Relaxed structures from a DFT study of gaseous Si(CH2Ph)F3; name: (benzyl)trifluorosilane

They can include metastable forms and fragments. An ion may have rearranged or come apart. Learned potentials proposed many of the starting structures.

The neutral form of Si(CH2Ph)F3 (7 C, 3 F, 7 H and 1 Si atoms, singlet), relaxed in ωB97X-D3(BJ):
18
pbc="F F F"
Si 0.127 0.763 2.561
C -1.242 -0.265 -0.572
C -1.162 -1.267 -1.539
C 0.066 -1.583 -2.122
C 1.213 -0.89 -1.73
C 1.131 0.112 -0.763
C -0.098 0.44 -0.176
C -0.176 1.5 0.903
H -2.208 -0.026 -0.115
H -2.066 -1.805 -1.838
H 0.13 -2.369 -2.88
H 2.181 -1.132 -2.179
H 2.035 0.646 -0.456
H 0.57 2.293 0.737
H -1.166 1.983 0.916
F 0.088 1.862 3.703
F 1.545 0.062 2.634
F -0.965 -0.325 2.919

The cation of Si(CH2Ph)F3 (7 C, 3 F, 7 H and 1 Si atoms, charge +1, doublet), relaxed in ωB97X-D3(BJ):
18
pbc="F F F"
Si 0.111 0.721 2.55
C -1.27 -0.271 -0.538
C -1.187 -1.268 -1.474
C 0.07 -1.572 -2.069
C 1.247 -0.856 -1.711
C 1.172 0.142 -0.775
C -0.093 0.474 -0.167
C -0.168 1.513 0.856
H -2.223 -0.026 -0.062
H -2.075 -1.834 -1.768
H 0.133 -2.372 -2.813
H 2.199 -1.11 -2.182
H 2.064 0.7 -0.477
H 0.624 2.272 0.76
H -1.163 1.982 0.923
F 0.081 1.84 3.639
F 1.505 -0.003 2.523
F -1.029 -0.333 2.787

The anion of Si(CH2Ph)F3 (7 C, 3 F, 7 H and 1 Si atoms, charge -1, doublet), relaxed in ωB97X-D3(BJ):
18
pbc="F F F"
Si -0.796 0.021 2.668
C -1.03 0.194 -1.071
C -0.772 -0.542 -2.23
C 0.512 -1.027 -2.492
C 1.53 -0.771 -1.565
C 1.269 -0.037 -0.409
C -0.014 0.479 -0.138
C -0.302 1.211 1.119
H -2.041 0.563 -0.875
H -1.586 -0.741 -2.936
H 0.716 -1.603 -3.4
H 2.54 -1.156 -1.744
H 2.067 0.137 0.319
H 0.582 1.76 1.485
H -1.14 1.913 1.003
F -0.772 1.287 3.73
F 0.716 -0.63 2.774
F -1.479 -1.057 3.763

The neutral form of Si(CH2Ph)F2 (7 C, 2 F, 7 H and 1 Si atoms, doublet), relaxed in ωB97X-D3(BJ):
17
pbc="F F F"
Si 1.026 -2.462 1.214
C -0.705 0.644 0.874
C -1.639 1.296 0.068
C -1.419 1.416 -1.306
C -0.26 0.877 -1.867
C 0.673 0.225 -1.06
C 0.465 0.107 0.321
C 1.458 -0.632 1.188
H -0.887 0.549 1.949
H -2.544 1.714 0.517
H -2.15 1.927 -1.938
H -0.079 0.962 -2.942
H 1.576 -0.202 -1.507
H 2.486 -0.531 0.807
H 1.446 -0.265 2.225
F 1.029 -3.005 -0.295
F -0.475 -2.62 1.752

The cation of Si(CH2Ph)F2 (7 C, 2 F, 7 H and 1 Si atoms, charge +1, singlet), relaxed in ωB97X-D3(BJ):
17
pbc="F F F"
Si 1.198 1.036 1.213
C -0.623 0.351 0.69
C -1.558 0.852 -0.262
C -1.572 0.318 -1.537
C -0.694 -0.733 -1.864
C 0.241 -1.242 -0.953
C 0.272 -0.73 0.336
C 1.443 -0.78 1.314
H -0.897 0.455 1.76
H -2.272 1.625 0.033
H -2.271 0.695 -2.287
H -0.72 -1.145 -2.878
H 0.959 -2.005 -1.262
H 1.18 -1.222 2.287
H 2.361 -1.226 0.914
F 1.897 1.788 0.033
F 1.059 1.963 2.463

The anion of Si(CH2Ph)F2 (7 C, 2 F, 7 H and 1 Si atoms, charge -1, singlet), relaxed in ωB97X-D3(BJ):
17
pbc="F F F"
Si 2.882 -0.473 0.533
C -0.318 1.139 -0.108
C -1.317 1.295 -1.069
C -2.029 0.188 -1.545
C -1.711 -1.079 -1.047
C -0.711 -1.231 -0.084
C 0.004 -0.128 0.421
C 1.11 -0.296 1.398
H 0.247 2.008 0.24
H -1.54 2.295 -1.458
H -2.813 0.31 -2.298
H -2.247 -1.961 -1.413
H -0.469 -2.23 0.294
H 1.203 0.577 2.066
H 0.971 -1.201 2.012
F 3.74 -0.358 1.98
F 2.997 1.146 0.078
